Relaxed crystal structures

In3Te4 (R-3m), relaxed in optB88-vdW:
{"group": "R-3m", "cell": {"a": 4.349, "c": 40.724}, "sites": [["In", "3a", 0, 0, 0], ["In", "6c", 0, 0, 0.4274], ["Te", "6c", 0, 0, 0.1305], ["Te", "6c", 0, 0, 0.2898]]}
